Relaxed structures: Pnnm PtGe2(101) on Fm-3m KCl(100)

1 cell of PtGe2(101) on 2 of KCl(100), with [10-1] along [001]; the film is strained by +0.4% and −3.5% in the plane and +1.4% along its normal. The learned potential PET-MAD placed the film on the substrate, for up to three pairs of terminations. DFT then relaxed up to 6 Å on each side of the interface, with the rest of the substrate held and the rest of the film rigid, and the same atoms of each slab alone.

The interface (12 Cl, 20 Ge, 12 K and 10 Pt atoms), relaxed in r2SCAN+rVV10:
54
Lattice="4.4126 4.4126 0 -4.4126 4.4126 0 0 0 43.2" pbc="T T F"
Cl -0.002 0.002 6.814
K -2.207 2.208 6.84
K 2.205 2.208 6.84
Cl -0.002 4.414 6.814
Cl -2.204 2.209 9.932
Cl 2.209 2.209 9.932
K -4.405 4.418 9.932
K 0.007 4.418 9.932
Cl 0 0 13.056
K -2.206 2.206 13.056
K 2.206 2.206 13.056
Cl 0 4.413 13.056
K 0 0 16.176
Cl -2.206 2.206 16.176
Cl 2.206 2.206 16.176
K 0 4.413 16.176
Cl 0.03 4.365 19.287
Cl 4.392 4.416 19.287
K -2.176 6.571 19.287
K 2.186 6.622 19.288
K 0.093 4.292 22.4
K 4.341 4.456 22.401
Cl -2.107 6.487 22.396
Cl 2.126 6.668 22.398
Ge -2.623 2.877 25.188
Ge -1.481 6.145 25.188
Pt -0.478 3.939 25.61
Pt -0.418 8.29 25.61
Ge 0.549 1.72 25.864
Ge 1.776 4.906 25.865
Ge -1.461 4.059 27.858
Ge -0.302 7.305 27.855
Pt -3.658 5.126 28.25
Pt 0.771 5.111 28.25
Ge -1.448 1.752 28.705
Ge 1.807 2.908 28.712
Ge -3.774 3.855 30.436
Ge -0.491 5.017 30.451
Pt -2.696 6.076 30.92
Pt 1.719 6.078 30.92
Ge -0.486 2.731 31.387
Ge 2.792 3.885 31.405
Ge -2.735 4.857 33.13
Ge 0.502 6.038 33.137
Pt -1.709 2.647 33.591
Pt -1.712 7.059 33.591
Ge 0.508 3.744 34.028
Ge 3.801 4.865 34.036
Ge -2.151 3.43 36.036
Ge -0.914 6.604 36.033
Ge 1.102 2.185 36.431
Pt -4.357 4.416 36.352
Pt 0.076 4.398 36.353
Ge 2.26 5.444 36.44

The strained slab of Pnnm PtGe2(101) alone (20 Ge and 10 Pt atoms), relaxed in r2SCAN+rVV10:
30
Lattice="4.4126 4.4126 0 -4.4126 4.4126 0 0 0 25.6" pbc="T T F"
Ge -2.164 5.473 7.316
Ge 1.116 6.609 7.315
Pt -1.115 3.265 7.373
Pt -1.095 7.655 7.373
Ge -0.137 1.057 7.7
Ge 1.112 4.223 7.701
Ge -1.539 3.968 9.704
Ge -0.394 7.229 9.701
Pt 0.7 5.032 10.132
Pt -3.739 5.057 10.131
Ge -1.522 1.682 10.592
Ge 1.736 2.836 10.599
Ge -0.557 4.952 12.325
Ge 0.572 8.202 12.311
Pt -2.762 6.011 12.795
Pt 1.653 6.013 12.795
Ge -0.552 2.666 13.262
Ge 2.726 3.82 13.279
Ge -2.801 4.792 15.005
Ge 0.436 5.973 15.011
Pt -1.775 2.582 15.466
Pt -1.778 6.994 15.466
Ge 0.442 3.679 15.903
Ge 3.735 4.8 15.911
Ge -2.217 3.365 17.91
Ge -0.98 6.539 17.908
Pt 0.01 4.333 18.228
Pt -0.01 8.764 18.226
Ge 1.036 2.12 18.306
Ge 2.194 5.379 18.315
